Relaxed crystal structures

Ti2VTeSe4 (P63/mmc), relaxed in r2SCAN+rVV10:
{"group": "P6_3/mmc", "cell": {"a": 3.507, "c": 32.651}, "sites": [["Ti", "4f", "1/3", "2/3", 0.1889], ["V", "2a", 0, 0, 0], ["Te", "2b", 0, 0, 0.25], ["Se", "4e", 0, 0, 0.1429], ["Se", "4f", "1/3", "2/3", 0.0457]]}

Ti2VTeSe4 (P-1), relaxed in r2SCAN+rVV10:
{"group": "P-1", "cell": {"a": 6.264, "b": 9.532, "c": 7.137, "alpha": 61.86, "beta": 89.46, "gamma": 109.22}, "sites": [["V", "1a", 0, 0, 0], ["V", "1f", 0.5, 0, 0.5], ["Ti", "2i", 0.8909, 0.7982, 0.5034], ["Ti", "2i", 0.2838, 0.6105, 0.4957], ["Se", "2i", 0.2832, 0.9002, 0.248], ["Te", "2i", 0.4987, 0.3154, 0.2144], ["Se", "2i", 0.6795, 0.6965, 0.2637], ["Se", "2i", 0.8864, 0.0981, 0.2529], ["Se", "2i", 0.0833, 0.4967, 0.2555]]}

Ti2VTeSe4 (P-1), relaxed in r2SCAN+rVV10:
{"group": "P-1", "cell": {"a": 6.274, "b": 9.576, "c": 6.098, "alpha": 89.95, "beta": 89.71, "gamma": 109.03}, "sites": [["V", "1a", 0, 0, 0], ["V", "1b", 0, 0, 0.5], ["Ti", "2i", 0.1896, 0.3952, 0.5017], ["Ti", "2i", 0.3924, 0.8066, 0.4951], ["Se", "2i", 0.3395, 0.0014, 0.2452], ["Te", "2i", 0.5315, 0.398, 0.2237], ["Se", "2i", 0.732, 0.7996, 0.2527], ["Se", "2i", 0.9319, 0.2004, 0.2459], ["Se", "2i", 0.1383, 0.6046, 0.26]]}

Ti2VTeSe4 (P-1), relaxed in r2SCAN+rVV10:
{"group": "P-1", "cell": {"a": 6.188, "b": 6.198, "c": 31.112, "alpha": 90.01, "beta": 90.03, "gamma": 119.83}, "sites": [["Ti", "2i", 0.0035, 0.9923, 0.4022], ["Ti", "2i", 0.0027, 0.9988, 0.2065], ["Ti", "2i", 0.33, 0.6682, 0.7931], ["Ti", "2i", 0.3348, 0.6584, 0.5971], ["Ti", "2i", 0.3362, 0.666, 0.2065], ["Ti", "2i", 0.3359, 0.6661, 0.4024], ["V", "1a", 0, 0, 0], ["V", "1b", 0, 0, 0.5], ["V", "2i", 0.3307, 0.6682, 0.6951], ["V", "2i", 0.346, 0.6924, 0], ["Te", "2i", 0.0045, 0.3401, 0.945], ["Te", "2i", 0.3281, 0.9999, 0.9422], ["Te", "2i", 0.3358, 0.3399, 0.055], ["Se", "2i", 0.0013, 0.6627, 0.4523], ["Se", "2i", 0.0031, 0.3328, 0.1589], ["Se", "2i", 0.0032, 0.333, 0.3539], ["Se", "2i", 0.0062, 0.669, 0.2569], ["Se", "2i", 0.3306, 0.0045, 0.7432], ["Se", "2i", 0.3309, 0.3294, 0.6476], ["Se", "2i", 0.3307, 0.3348, 0.841], ["Se", "2i", 0.3322, 0.3322, 0.2568], ["Se", "2i", 0.3341, 0.0001, 0.5489], ["Se", "2i", 0.3343, 0.9987, 0.353], ["Se", "2i", 0.3355, 0.3343, 0.4521], ["Se", "2i", 0.3356, 0.9993, 0.1588]]}

Ti2VTeSe4 (C2/m), relaxed in r2SCAN+rVV10:
{"group": "C2/m", "cell": {"a": 31.466, "b": 3.567, "c": 8.891, "beta": 135.95}, "sites": [["V", "2a", 0, 0, 0], ["V", "2d", 0, 0.5, 0.5], ["Ti", "4i", 0.1067, 0, 0.5064], ["Ti", "4i", 0.7005, 0, 0.4942], ["Se", "4i", 0.1164, 0, 0.2415], ["Se", "4i", 0.7192, 0, 0.2594], ["Se", "4i", 0.3135, 0, 0.2542], ["Te", "4i", 0.9078, 0, 0.2236], ["Se", "4i", 0.5182, 0, 0.2551]]}

Ti2VTeSe4 (P-1), relaxed in r2SCAN+rVV10:
{"group": "P-1", "cell": {"a": 6.321, "b": 9.58, "c": 7.009, "alpha": 60.89, "beta": 89.4, "gamma": 108.93}, "sites": [["Ti", "1a", 0, 0, 0], ["Ti", "1f", 0.5, 0, 0.5], ["V", "2i", 0.9098, 0.799, 0.4967], ["Ti", "2i", 0.2745, 0.5976, 0.5017], ["Se", "2i", 0.2919, 0.904, 0.2429], ["Te", "2i", 0.4912, 0.3128, 0.223], ["Se", "2i", 0.6819, 0.6984, 0.2538], ["Se", "2i", 0.8847, 0.0997, 0.2482], ["Se", "2i", 0.0854, 0.5055, 0.2456]]}

Ti2VTeSe4 (P-1), relaxed in r2SCAN+rVV10:
{"group": "P-1", "cell": {"a": 6.286, "b": 9.567, "c": 6.597, "alpha": 96.34, "beta": 71.12, "gamma": 108.91}, "sites": [["V", "1a", 0, 0, 0], ["V", "1f", 0.5, 0, 0.5], ["Ti", "2i", 0.1896, 0.3917, -0.0023], ["Ti", "2i", 0.3906, 0.8067, 0.0069], ["Se", "2i", 0.251, 0.0037, 0.2495], ["Te", "2i", 0.4401, 0.4011, 0.2697], ["Se", "2i", 0.6494, 0.8008, 0.2422], ["Se", "2i", 0.8459, 0.1999, 0.248], ["Se", "2i", 0.0609, 0.6026, 0.2326]]}

Ti2VTeSe4 (P-1), relaxed in r2SCAN+rVV10:
{"group": "P-1", "cell": {"a": 6.376, "b": 9.514, "c": 7.197, "alpha": 63, "beta": 86.92, "gamma": 109.27}, "sites": [["V", "1a", 0, 0, 0], ["V", "1f", 0.5, 0, 0.5], ["Ti", "2i", 0.8659, 0.7918, 0.5151], ["Ti", "2i", 0.2884, 0.6019, 0.5062], ["Te", "2i", 0.3011, 0.9103, 0.2237], ["Se", "2i", 0.5089, 0.3039, 0.2516], ["Se", "2i", 0.6864, 0.6953, 0.2623], ["Se", "2i", 0.898, 0.0993, 0.2598], ["Se", "2i", 0.0937, 0.4922, 0.2611]]}

Ti2VTeSe4 (P-1), relaxed in r2SCAN+rVV10:
{"group": "P-1", "cell": {"a": 7.233, "b": 7.186, "c": 31.091, "alpha": 89.32, "beta": 90.02, "gamma": 120.06}, "sites": [["Ti", "2i", 0.2471, -0.0045, 0.113], ["Ti", "2i", 0.7527, 0.0021, 0.1155], ["V", "2i", 0.2312, 0.4867, 0.1153], ["Ti", "2i", 0.7553, 0.4883, 0.1155], ["V", "2i", 0.2446, -0.0142, 0.2116], ["Ti", "2i", 0.2625, 0.0151, 0.3087], ["Ti", "2i", 0.7416, -0.029, 0.3055], ["Ti", "2i", 0.2677, 0.4947, 0.3069], ["V", "2i", 0.7124, 0.4967, 0.3067], ["V", "2i", 0.7532, 0.0032, 0.4025], ["Ti", "2i", 0.7544, 0.0097, 0.5013], ["Ti", "2i", 0.2359, 0.5004, 0.5001], ["Te", "2i", 0.0797, 0.6607, 0.0559], ["Te", "2i", 0.5769, 0.6619, 0.0593], ["Te", "2i", 0.0798, 0.1648, 0.0558], ["Te", "2i", 0.5821, 0.1642, 0.0556], ["Se", "2i", 0.4094, 0.3227, 0.1609], ["Se", "2i", 0.9056, 0.3209, 0.1637], ["Se", "2i", 0.4078, 0.8226, 0.1611], ["Se", "2i", 0.9138, 0.8246, 0.1618], ["Se", "2i", 0.0741, 0.6623, 0.2636], ["Se", "2i", 0.57, 0.6654, 0.2546], ["Se", "2i", 0.0831, 0.1626, 0.2579], ["Se", "2i", 0.5798, 0.1642, 0.2584], ["Se", "2i", 0.4016, 0.3235, 0.3588], ["Se", "2i", 0.9038, 0.3245, 0.3496], ["Se", "2i", 0.4149, 0.8244, 0.3561], ["Se", "2i", 0.9103, 0.8229, 0.356], ["Se", "2i", 0.0833, 0.6673, 0.4498], ["Se", "2i", 0.5847, 0.6695, 0.4537], ["Se", "2i", 0.0835, 0.1704, 0.4508], ["Se", "2i", 0.5863, 0.1704, 0.4506]]}

Ti2VTeSe4 (P1), relaxed in r2SCAN+rVV10:
{"group": "P1", "cell": {"a": 7.245, "b": 7.208, "c": 31.012, "alpha": 89.15, "beta": 90.05, "gamma": 120.16}, "sites": [["Ti", "1a", 0.2471, 0.9955, 0.113], ["Ti", "1a", 0.7498, 1.0006, 0.1146], ["Ti", "1a", 0.2383, 0.4898, 0.1145], ["Ti", "1a", 0.7509, 0.4905, 0.1145], ["V", "1a", 0.2427, 0.9841, 0.2117], ["Ti", "1a", 0.2625, 0.0135, 0.3088], ["Ti", "1a", 0.7405, 0.9691, 0.3056], ["Ti", "1a", 0.2662, 0.4917, 0.3071], ["V", "1a", 0.7112, 0.493, 0.3067], ["V", "1a", 0.7515, -0.0031, 0.4034], ["Ti", "1a", 0.7673, 0.0229, 0.5017], ["Ti", "1a", 0.247, 0.9793, 0.4983], ["Ti", "1a", 0.7714, 0.5022, 0.4999], ["V", "1a", 0.2172, 0.5046, 0.5], ["V", "1a", 0.2545, 1.0075, 0.5964], ["Ti", "1a", 0.7416, 0.992, 0.691], ["Ti", "1a", 0.262, 0.0363, 0.6945], ["Ti", "1a", 0.7371, 0.5129, 0.6929], ["V", "1a", 0.2915, 0.5101, 0.693], ["V", "1a", 0.7585, 0.0198, 0.7883], ["Ti", "1a", 0.756, 0.009, 0.8872], ["Ti", "1a", 0.25, 1.0015, 0.8845], ["V", "1a", 0.772, 0.5179, 0.8848], ["Ti", "1a", 0.2472, 0.5158, 0.8846], ["Te", "1a", 0.0813, 0.6641, 0.0554], ["Te", "1a", 0.582, 0.6654, 0.0576], ["Te", "1a", 0.0816, 0.1655, 0.0552], ["Te", "1a", 0.582, 0.1651, 0.0554], ["Te", "1a", 0.9225, 0.3423, 0.9443], ["Te", "1a", 0.4253, 0.3417, 0.9407], ["Te", "1a", 0.9225, 0.8385, 0.9443], ["Te", "1a", 0.4198, 0.839, 0.9445], ["Se", "1a", 0.4112, 0.3231, 0.1615], ["Se", "1a", 0.912, 0.3246, 0.1623], ["Se", "1a", 0.4102, 0.824, 0.1617], ["Se", "1a", 0.9121, 0.8237, 0.1618], ["Se", "1a", 0.0735, 0.6609, 0.2637], ["Se", "1a", 0.5696, 0.6638, 0.2548], ["Se", "1a", 0.0825, 0.1608, 0.2579], ["Se", "1a", 0.5791, 0.1626, 0.2582], ["Se", "1a", 0.4005, 0.3205, 0.359], ["Se", "1a", 0.9028, 0.3206, 0.3498], ["Se", "1a", 0.4138, 0.8211, 0.3562], ["Se", "1a", 0.9082, 0.8201, 0.3559], ["Se", "1a", 0.5799, 0.6725, 0.4569], ["Se", "1a", 0.0752, 0.6731, 0.4477], ["Se", "1a", 0.5893, 0.171, 0.4507], ["Se", "1a", 0.0842, 0.1734, 0.4514], ["Se", "1a", 0.9052, 0.3306, 0.5519], ["Se", "1a", 0.4075, 0.3306, 0.5426], ["Se", "1a", 0.9199, 0.8312, 0.5491], ["Se", "1a", 0.4136, 0.8308, 0.5492], ["Se", "1a", 0.6032, 0.6842, 0.641], ["Se", "1a", 0.1014, 0.6846, 0.6503], ["Se", "1a", 0.5894, 0.1841, 0.6438], ["Se", "1a", 0.0952, 0.1846, 0.6437], ["Se", "1a", 0.9295, 0.3438, 0.7362], ["Se", "1a", 0.4339, 0.3412, 0.7453], ["Se", "1a", 0.9205, 0.8443, 0.7421], ["Se", "1a", 0.4241, 0.842, 0.7414], ["Se", "1a", 0.5937, 0.6824, 0.8392], ["Se", "1a", 0.0978, 0.6844, 0.8362], ["Se", "1a", 0.5956, 0.1823, 0.8389], ["Se", "1a", 0.0893, 0.1803, 0.8383]]}

Ti2VTeSe4 (P1), relaxed in r2SCAN+rVV10:
{"group": "P1", "cell": {"a": 7.244, "b": 7.21, "c": 30.585, "alpha": 89.58, "beta": 90.07, "gamma": 120.16}, "sites": [["Ti", "1a", 0.2471, 0.9955, 0.098], ["Ti", "1a", 0.7484, 0.9972, 0.0991], ["Ti", "1a", 0.2455, 0.4939, 0.0988], ["Ti", "1a", 0.7475, 0.4942, 0.0991], ["V", "1a", 0.2457, 0.9892, 0.2014], ["Ti", "1a", 0.2565, 0.005, 0.3029], ["Ti", "1a", 0.7464, 0.9847, 0.2999], ["Ti", "1a", 0.2572, 0.495, 0.3013], ["V", "1a", 0.7241, 0.4953, 0.3011], ["V", "1a", 0.7524, 0.9972, 0.4018], ["Ti", "1a", 0.7581, 0.0087, 0.504], ["Ti", "1a", 0.2496, 0.9878, 0.5008], ["Ti", "1a", 0.7593, 0.4996, 0.5022], ["V", "1a", 0.2282, 0.5021, 0.5024], ["V", "1a", 0.2525, 0.0014, 0.6028], ["Ti", "1a", 0.7468, 0.995, 0.7018], ["Ti", "1a", 0.2548, 0.015, 0.7049], ["Ti", "1a", 0.7452, 0.5037, 0.7035], ["V", "1a", 0.2759, 0.4999, 0.7033], ["V", "1a", 0.753, 0.0074, 0.8035], ["Ti", "1a", 0.7556, 0.0033, 0.9076], ["Ti", "1a", 0.2461, -0.0023, 0.9057], ["V", "1a", 0.7585, 0.5062, 0.9022], ["Ti", "1a", 0.2471, 0.5008, 0.906], ["Se", "1a", 0.0795, 0.6606, 0.0508], ["Se", "1a", 0.5812, 0.6628, 0.0521], ["Se", "1a", 0.0793, 0.1641, 0.0505], ["Se", "1a", 0.5835, 0.1643, 0.0508], ["Se", "1a", 0.9181, 0.3378, 0.9533], ["Se", "1a", 0.4196, 0.3347, 0.9504], ["Se", "1a", 0.9181, 0.8301, 0.9536], ["Se", "1a", 0.4136, 0.8321, 0.9536], ["Se", "1a", 0.412, 0.3241, 0.1494], ["Te", "1a", 0.9138, 0.3271, 0.158], ["Se", "1a", 0.4109, 0.8277, 0.1494], ["Se", "1a", 0.9156, 0.8278, 0.1496], ["Se", "1a", 0.0768, 0.6634, 0.2554], ["Te", "1a", 0.5746, 0.6643, 0.2413], ["Se", "1a", 0.0864, 0.1616, 0.2518], ["Se", "1a", 0.5763, 0.1627, 0.2519], ["Te", "1a", 0.4079, 0.3259, 0.3613], ["Se", "1a", 0.9064, 0.3242, 0.3469], ["Se", "1a", 0.4195, 0.8263, 0.351], ["Se", "1a", 0.9086, 0.8262, 0.3505], ["Se", "1a", 0.5805, 0.6691, 0.4564], ["Te", "1a", 0.0769, 0.6672, 0.4422], ["Se", "1a", 0.5897, 0.1658, 0.4526], ["Se", "1a", 0.0794, 0.1679, 0.4534], ["Te", "1a", 0.9104, 0.3308, 0.5622], ["Se", "1a", 0.4081, 0.3279, 0.5478], ["Se", "1a", 0.9226, 0.8302, 0.5519], ["Se", "1a", 0.4122, 0.8312, 0.552], ["Te", "1a", 0.5942, 0.6722, 0.6435], ["Se", "1a", 0.0964, 0.6748, 0.6578], ["Se", "1a", 0.5822, 0.1726, 0.6538], ["Se", "1a", 0.0927, 0.1716, 0.6536], ["Se", "1a", 0.9247, 0.3349, 0.7493], ["Te", "1a", 0.4274, 0.3345, 0.7636], ["Se", "1a", 0.9152, 0.8369, 0.753], ["Se", "1a", 0.425, 0.8351, 0.7521], ["Se", "1a", 0.5893, 0.6761, 0.8556], ["Te", "1a", 0.093, 0.6734, 0.8457], ["Se", "1a", 0.5904, 0.1687, 0.8556], ["Se", "1a", 0.082, 0.1684, 0.8551]]}

Ti2VTeSe4 (P3), relaxed in r2SCAN+rVV10:
{"group": "P3", "cell": {"a": 6.254, "c": 30.871}, "sites": [["Ti", "1a", 0, 0, -0.0001], ["Ti", "1b", "1/3", "2/3", 0], ["Ti", "1c", "2/3", "1/3", 0], ["Ti", "1a", 0, 0, 0.2078], ["Ti", "1b", "1/3", "2/3", 0.2077], ["Ti", "1c", "2/3", "1/3", 0.2077], ["V", "1a", 0, 0, 0.3063], ["Ti", "1a", 0, 0, 0.4039], ["Ti", "1b", "1/3", "2/3", 0.4037], ["V", "1c", "2/3", "1/3", 0.4034], ["V", "1b", "1/3", "2/3", 0.501], ["V", "1a", 0, 0, 0.5983], ["Ti", "1b", "1/3", "2/3", 0.5992], ["Ti", "1c", "2/3", "1/3", 0.5987], ["V", "1c", "2/3", "1/3", 0.6957], ["Ti", "1a", 0, 0, 0.7946], ["V", "1b", "1/3", "2/3", 0.7917], ["Ti", "1c", "2/3", "1/3", 0.7964], ["Te", "3d", 0.3332, 0, 0.0577], ["Te", "3d", 0.6666, 0.0001, 0.9424], ["Se", "3d", 0.6662, -0.0001, 0.16], ["Se", "3d", 0.3367, 0.0002, 0.2579], ["Se", "3d", 0.6661, -0.0018, 0.3546], ["Se", "3d", 0.3315, -0.0009, 0.4524], ["Se", "3d", 0.6648, 0.0003, 0.5497], ["Se", "3d", 0.3334, -0.0012, 0.6474], ["Se", "3d", 0.6704, 0.0031, 0.7444], ["Se", "3d", 0.3309, -0.0022, 0.8414]]}

Ti2VTeSe4 (P-1), relaxed in r2SCAN+rVV10:
{"group": "P-1", "cell": {"a": 6.29, "b": 9.548, "c": 30.996, "alpha": 89.86, "beta": 89.43, "gamma": 109.2}, "sites": [["V", "1a", 0, 0, 0], ["V", "1b", 0, 0, 0.5], ["Ti", "2i", 0.9858, 0.0018, 0.1137], ["Ti", "2i", 0.2131, 0.4008, 0.1124], ["Ti", "2i", 0.3919, 0.8105, 0.1148], ["V", "2i", 0.5992, 0.2043, 0.1129], ["Ti", "2i", 0.8109, 0.5899, 0.1139], ["V", "2i", 0.1978, 0.3991, 0.2101], ["Ti", "2i", 0.0147, 0.9856, 0.3057], ["Ti", "2i", 0.1751, 0.3985, 0.3085], ["Ti", "2i", 0.4241, 0.8018, 0.3043], ["Ti", "2i", 0.5846, 0.213, 0.3068], ["V", "2i", 0.7988, 0.6001, 0.3062], ["V", "2i", 0.3996, 0.7999, 0.4031], ["Ti", "2i", 0.3759, 0.7985, 0.5019], ["Ti", "2i", 0.2149, 0.3862, 0.4995], ["Te", "2i", 0.3396, 0.0045, 0.0552], ["Te", "2i", 0.5407, 0.4044, 0.0543], ["Te", "2i", 0.7252, 0.7958, 0.0569], ["Te", "2i", 0.9374, 0.2086, 0.0546], ["Te", "2i", 0.1361, 0.6028, 0.0554], ["Se", "2i", 0.6613, 0.0008, 0.1605], ["Se", "2i", 0.8686, 0.3995, 0.1618], ["Se", "2i", 0.0613, 0.802, 0.1598], ["Se", "2i", 0.2613, 0.1986, 0.1609], ["Se", "2i", 0.4681, 0.6011, 0.1593], ["Se", "2i", 0.339, 0.0009, 0.2575], ["Se", "2i", 0.5291, 0.4012, 0.2573], ["Se", "2i", 0.7435, 0.8031, 0.2564], ["Se", "2i", 0.9289, 0.1987, 0.2595], ["Se", "2i", 0.1378, 0.6022, 0.2575], ["Se", "2i", 0.6704, 0.0006, 0.3529], ["Se", "2i", 0.8548, 0.3966, 0.3558], ["Se", "2i", 0.0696, 0.7982, 0.3551], ["Se", "2i", 0.2601, 0.1983, 0.3547], ["Se", "2i", 0.4605, 0.5974, 0.355], ["Se", "2i", 0.3388, 0.0024, 0.4512], ["Se", "2i", 0.5392, 0.4012, 0.4515], ["Se", "2i", 0.7299, 0.8016, 0.4511], ["Se", "2i", 0.9441, 0.2033, 0.4504], ["Se", "2i", 0.1295, 0.5992, 0.4533]]}

Ti2VTeSe4 (P-1), relaxed in r2SCAN+rVV10:
{"group": "P-1", "cell": {"a": 7.113, "b": 7.26, "c": 14.474, "alpha": 75.86, "beta": 85.54, "gamma": 74.68}, "sites": [["Ti", "2i", -0.0026, 0.2679, 0.493], ["Ti", "2i", 0.2105, 0.8487, 0.711], ["Ti", "2i", 0.2089, 0.3308, 0.7011], ["Ti", "2i", 0.3903, 0.4718, 0.8999], ["V", "2i", 0.1924, 0.5965, 0.2023], ["V", "2i", 0.384, 0.9358, 0.8852], ["Te", "2i", 0.2827, 0.9182, 0.513], ["Te", "2i", 0.3314, 0.8886, 0.0814], ["Se", "2i", 0.0566, 0.3288, 0.3168], ["Se", "2i", 0.059, 0.826, 0.3173], ["Se", "2i", 0.1155, 0.7734, 0.8816], ["Se", "2i", 0.1406, 0.2734, 0.8798], ["Se", "2i", 0.2682, 0.4209, 0.5189], ["Se", "2i", 0.3328, 0.3815, 0.0827], ["Se", "2i", 0.4688, 0.5214, 0.7194], ["Se", "2i", 0.4735, 0.0186, 0.7115]]}
